Relaxed structures from a DFT study of the etch step (*O)SiF3 + HF(g) → *OH + SiF4(g) (HF breaking the last Si-O back bond; once the site has reacted with 1 HF) on amorphous SiO2 with 4.1 F per nm²

They can include metastable forms, forms that only their symmetry keeps from distorting, and reference structures, such as a clean host or a free molecule. Many lattices were held, and may come from another functional. Learned potentials proposed many of the starting structures, and made any amorphous part.

A slab (8 F, 8 H, 54 O and 29 Si atoms), relaxed in r2SCAN+rVV10 with the first 34 atoms held:
99
Lattice="12.0481 0 0 -0.1842 12.0409 0 0 0 25" pbc="T T F"
H 6.495 8.504 6
H 1.397 2.37 6.221
H 5.891 4.253 6.189
H 11.44 11.547 6.235
O 0.269 11.591 6.618
O 0.771 2.226 6.933
O 8.161 3.645 7.092
H 10.633 4.226 7.212
Si 6.606 3.958 7.436
Si 6.571 8.685 7.449
Si 0.771 0.764 7.654
O 7.192 10.182 7.744
H 2.94 4.14 7.884
Si 9.444 3.98 8.027
O 5.941 2.668 8.148
O 7.549 7.546 8.092
O 5.076 8.57 8.086
O 2.237 0.405 8.21
O 6.488 5.182 8.481
O 9.145 0.083 8.704
O 11.695 0.874 8.784
O 9.067 5.368 8.81
O 3.884 10.753 8.875
O 9.703 2.679 8.951
Si 7.654 6.183 8.968
Si 7.948 10.878 9.001
Si 3.326 0.06 9.347
Si 10.2 1.178 9.301
Si 4.285 9.267 9.312
O 8.806 9.659 9.647
O 2.968 8.441 9.835
O 6.863 11.426 10.101
O 5.329 9.28 10.562
O 2.308 11.819 10.685
Si 3.017 4.295 9.329
O 3.002 5.889 9.474
O 4.472 1.164 9.662
Si 5.359 2.516 9.659
O 4.389 3.752 9.991
O 1.816 3.565 10.14
O 7.28 6.461 10.5
Si 2.839 7.026 10.581
O 6.547 2.622 10.777
O 10.352 1.11 10.905
Si 9.17 9.461 11.227
O 1.384 6.789 11.274
O 11.745 3.297 11.545
O 10.646 10.003 11.534
O 4.113 7.041 11.595
Si 1.319 3.307 11.663
O 9.003 7.934 11.691
Si 7.11 11.502 11.711
O 9.062 3.218 11.756
Si 10.474 2.381 11.904
Si 4.989 8.385 11.926
O 7.988 0.878 12.043
Si 7.629 2.449 11.962
Si 7.668 7.044 11.955
Si 1.989 0.27 12.137
O 8.127 10.334 12.101
O 1.943 1.905 12.22
O 0.309 11.782 12.359
O 6.416 7.919 12.525
O 1.732 4.574 12.618
Si 1.176 6.108 12.739
O 5.859 11.42 12.747
H 8.667 5.244 12.8
Si 11.388 10.593 12.84
O 4.048 9.268 12.898
O 7.97 5.874 13.017
O 2.737 11.597 13.253
O 10.711 1.874 13.409
O 11.719 6.059 13.387
O 0.179 9.345 13.432
O 7.148 2.844 13.461
O 1.931 7.189 13.701
O 10.343 11.292 13.885
Si 3.368 10.277 13.967
Si 1.141 8.455 14.39
Si 5.884 11.448 14.391
Si 10.273 0.742 14.468
F 8.983 8.651 14.544
Si 7.39 1.963 14.804
O 8.753 1.105 14.877
O 2.289 9.479 14.882
F 7.109 10.606 14.901
O 4.531 10.804 14.95
O 6.183 0.912 14.952
Si 11.454 6.331 14.989
O 9.883 6.379 15.291
O 0.143 7.718 15.446
F 7.327 7.02 15.561
Si 8.802 7.521 15.63
F 11.159 0.899 15.754
F 0.029 5.123 15.778
F 7.357 2.98 16.013
H 7.974 4.495 16.973
F 9.072 8.159 17.03
F 8.364 5.204 17.428

A slab (8 F, 8 H, 54 O and 29 Si atoms), relaxed in r2SCAN+rVV10 with the first 34 atoms held:
99
Lattice="12.0481 0 0 -0.1842 12.0409 0 0 0 25" pbc="T T F"
H 6.495 8.504 6
H 1.397 2.37 6.221
H 5.891 4.253 6.189
H 11.44 11.547 6.235
O 0.269 11.591 6.618
O 0.771 2.226 6.933
O 8.161 3.645 7.092
H 10.633 4.226 7.212
Si 6.606 3.958 7.436
Si 6.571 8.685 7.449
Si 0.771 0.764 7.654
O 7.192 10.182 7.744
H 2.94 4.14 7.884
Si 9.444 3.98 8.027
O 5.941 2.668 8.148
O 7.549 7.546 8.092
O 5.076 8.57 8.086
O 2.237 0.405 8.21
O 6.488 5.182 8.481
O 9.145 0.083 8.704
O 11.695 0.874 8.784
O 9.067 5.368 8.81
O 3.884 10.753 8.875
O 9.703 2.679 8.951
Si 7.654 6.183 8.968
Si 7.948 10.878 9.001
Si 3.326 0.06 9.347
Si 10.2 1.178 9.301
Si 4.285 9.267 9.312
O 8.806 9.659 9.647
O 2.968 8.441 9.835
O 6.863 11.426 10.101
O 5.329 9.28 10.562
O 2.308 11.819 10.685
Si 3.017 4.297 9.327
O 3.022 5.891 9.463
O 4.474 1.161 9.66
Si 5.357 2.515 9.658
O 4.386 3.748 9.992
O 1.808 3.575 10.133
O 7.316 6.446 10.515
Si 2.842 7.022 10.573
O 6.546 2.622 10.773
O 10.341 1.118 10.905
O 1.385 6.781 11.25
Si 9.167 9.483 11.229
O 10.639 10.039 11.513
O 11.748 3.292 11.551
O 4.111 7.04 11.595
Si 1.323 3.313 11.661
O 9.009 7.964 11.73
Si 7.097 11.508 11.712
O 9.053 3.23 11.752
Si 10.469 2.388 11.908
Si 4.981 8.387 11.927
O 7.984 0.88 12.041
Si 7.623 2.447 11.961
Si 7.686 7.054 11.962
Si 1.982 0.281 12.13
O 8.113 10.338 12.107
O 1.961 1.916 12.211
O 0.287 11.832 12.339
O 6.409 7.899 12.519
O 1.744 4.58 12.609
H 8.49 5.095 12.668
Si 1.17 6.109 12.72
O 5.84 11.434 12.738
Si 11.388 10.625 12.818
O 4.05 9.274 12.902
O 8.053 5.883 13.026
O 2.703 11.582 13.247
O 11.708 6.055 13.329
O 10.685 1.881 13.416
O 0.198 9.381 13.383
O 7.148 2.867 13.452
O 1.913 7.198 13.682
O 10.33 11.294 13.871
Si 3.343 10.271 13.97
Si 1.108 8.458 14.366
Si 5.839 11.489 14.383
Si 10.237 0.741 14.465
H 9.208 6.222 14.503
Si 7.369 1.992 14.812
F 7.935 8.123 14.842
O 6.14 0.955 14.925
O 8.71 1.087 14.852
Si 11.407 6.32 14.935
O 2.267 9.466 14.88
F 7.059 10.643 14.915
O 4.489 10.846 14.945
O 9.845 6.23 15.237
O 0.062 7.738 15.376
F 5.448 8.125 15.423
F 11.11 0.888 15.762
F 0.101 5.194 15.753
Si 6.868 7.654 15.886
F 7.353 2.984 16.018
F 6.866 6.097 15.969
F 7.197 8.272 17.277

A slab (8 F, 8 H, 54 O and 29 Si atoms), relaxed in r2SCAN+rVV10 with the first 34 atoms held:
99
Lattice="12.0481 0 0 -0.1842 12.0409 0 0 0 25" pbc="T T F"
H 6.495 8.504 6
H 1.397 2.37 6.221
H 5.891 4.253 6.189
H 11.44 11.547 6.235
O 0.269 11.591 6.618
O 0.771 2.226 6.933
O 8.161 3.645 7.092
H 10.633 4.226 7.212
Si 6.606 3.958 7.436
Si 6.571 8.685 7.449
Si 0.771 0.764 7.654
O 7.192 10.182 7.744
H 2.94 4.14 7.884
Si 9.444 3.98 8.027
O 5.941 2.668 8.148
O 7.549 7.546 8.092
O 5.076 8.57 8.086
O 2.237 0.405 8.21
O 6.488 5.182 8.481
O 9.145 0.083 8.704
O 11.695 0.874 8.784
O 9.067 5.368 8.81
O 3.884 10.753 8.875
O 9.703 2.679 8.951
Si 7.654 6.183 8.968
Si 7.948 10.878 9.001
Si 3.326 0.06 9.347
Si 10.2 1.178 9.301
Si 4.285 9.267 9.312
O 8.806 9.659 9.647
O 2.968 8.441 9.835
O 6.863 11.426 10.101
O 5.329 9.28 10.562
O 2.308 11.819 10.685
Si 3.017 4.294 9.33
O 3.001 5.888 9.475
O 4.472 1.164 9.662
Si 5.361 2.516 9.66
O 4.389 3.751 9.992
O 1.815 3.564 10.141
O 7.282 6.46 10.502
Si 2.84 7.026 10.581
O 6.547 2.621 10.779
O 10.353 1.108 10.904
Si 9.172 9.46 11.225
O 1.387 6.789 11.277
O 10.651 9.999 11.529
O 11.746 3.294 11.551
O 4.115 7.041 11.594
Si 1.32 3.305 11.665
O 9.007 7.933 11.685
Si 7.111 11.501 11.712
O 9.064 3.216 11.758
Si 10.474 2.376 11.907
Si 4.99 8.385 11.925
O 7.989 0.877 12.043
Si 7.63 2.448 11.964
Si 7.671 7.046 11.956
Si 1.991 0.269 12.138
O 8.131 10.334 12.1
O 1.944 1.904 12.221
O 0.311 11.779 12.363
O 6.417 7.92 12.524
O 1.737 4.572 12.618
Si 1.181 6.106 12.742
O 5.862 11.419 12.749
H 8.658 5.237 12.801
Si 11.391 10.587 12.837
O 4.049 9.267 12.899
O 7.972 5.878 13.022
O 2.74 11.595 13.253
O 10.709 1.861 13.41
O 11.726 6.054 13.392
O 0.181 9.338 13.429
O 7.155 2.842 13.465
O 1.936 7.186 13.704
O 10.341 11.276 13.883
Si 3.369 10.276 13.968
Si 1.144 8.452 14.391
Si 5.884 11.45 14.393
Si 10.271 0.727 14.468
F 8.797 8.518 14.518
Si 7.395 1.96 14.808
O 8.752 1.09 14.878
O 2.29 9.477 14.882
F 7.11 10.612 14.906
O 6.181 0.916 14.953
Si 11.468 6.321 14.996
O 4.532 10.804 14.95
O 9.899 6.344 15.305
O 0.145 7.715 15.448
Si 8.753 7.417 15.646
F 7.322 6.798 15.668
F 11.163 0.881 15.75
F 0.065 5.12 15.78
F 7.373 2.976 16.018
F 9.037 8.129 17.008
H 8.071 4.439 17.071
F 8.528 5.102 17.53

A slab (4 F, 8 H, 54 O and 28 Si atoms), relaxed in r2SCAN+rVV10 with the first 34 atoms held:
94
Lattice="12.0481 0 0 -0.1842 12.0409 0 0 0 25" pbc="T T F"
H 6.495 8.504 6
H 1.397 2.37 6.221
H 5.891 4.253 6.189
H 11.44 11.547 6.235
O 0.269 11.591 6.618
O 0.771 2.226 6.933
O 8.161 3.645 7.092
H 10.633 4.226 7.212
Si 6.606 3.958 7.436
Si 6.571 8.685 7.449
Si 0.771 0.764 7.654
O 7.192 10.182 7.744
H 2.94 4.14 7.884
Si 9.444 3.98 8.027
O 5.941 2.668 8.148
O 7.549 7.546 8.092
O 5.076 8.57 8.086
O 2.237 0.405 8.21
O 6.488 5.182 8.481
O 9.145 0.083 8.704
O 11.695 0.874 8.784
O 9.067 5.368 8.81
O 3.884 10.753 8.875
O 9.703 2.679 8.951
Si 7.654 6.183 8.968
Si 7.948 10.878 9.001
Si 3.326 0.06 9.347
Si 10.2 1.178 9.301
Si 4.285 9.267 9.312
O 8.806 9.659 9.647
O 2.968 8.441 9.835
O 6.863 11.426 10.101
O 5.329 9.28 10.562
O 2.308 11.819 10.685
Si 3.017 4.303 9.331
O 3.021 5.897 9.468
O 4.473 1.162 9.659
Si 5.358 2.515 9.66
O 4.386 3.748 9.991
O 1.809 3.599 10.153
O 7.294 6.452 10.509
Si 2.843 7.025 10.582
O 6.541 2.618 10.782
O 10.339 1.113 10.904
Si 9.173 9.471 11.227
O 1.392 6.788 11.27
O 11.731 3.295 11.54
O 10.651 10.012 11.513
O 4.12 7.042 11.595
Si 1.304 3.326 11.672
O 8.997 7.95 11.72
Si 7.104 11.499 11.71
O 9.046 3.221 11.767
Si 10.463 2.381 11.909
Si 4.981 8.393 11.927
O 7.99 0.87 12.039
Si 7.617 2.434 11.971
Si 7.662 7.058 11.954
Si 1.989 0.288 12.132
O 8.127 10.335 12.103
O 1.949 1.925 12.213
O 0.299 11.82 12.334
O 6.411 7.923 12.531
O 1.683 4.588 12.645
H 8.489 5.117 12.683
Si 1.144 6.132 12.745
O 5.849 11.42 12.735
Si 11.408 10.606 12.81
O 4.035 9.276 12.891
O 7.99 5.876 13.019
O 11.67 6.148 13.324
O 2.725 11.607 13.255
O 10.705 1.864 13.409
O 0.239 9.372 13.362
O 7.144 2.826 13.47
O 1.925 7.192 13.708
O 10.356 11.272 13.869
Si 3.36 10.287 13.967
H 9.001 6.551 14.383
Si 1.142 8.472 14.375
Si 5.888 11.433 14.382
Si 10.272 0.72 14.461
Si 7.395 1.947 14.824
O 8.749 1.064 14.86
Si 11.194 6.571 14.855
O 9.669 7.031 14.902
O 2.29 9.487 14.888
F 7.113 10.567 14.851
O 4.533 10.799 14.943
O 6.189 0.889 14.955
O 0.094 7.789 15.404
F 11.163 0.871 15.745
F 11.465 5.308 15.761
F 7.38 2.95 16.023
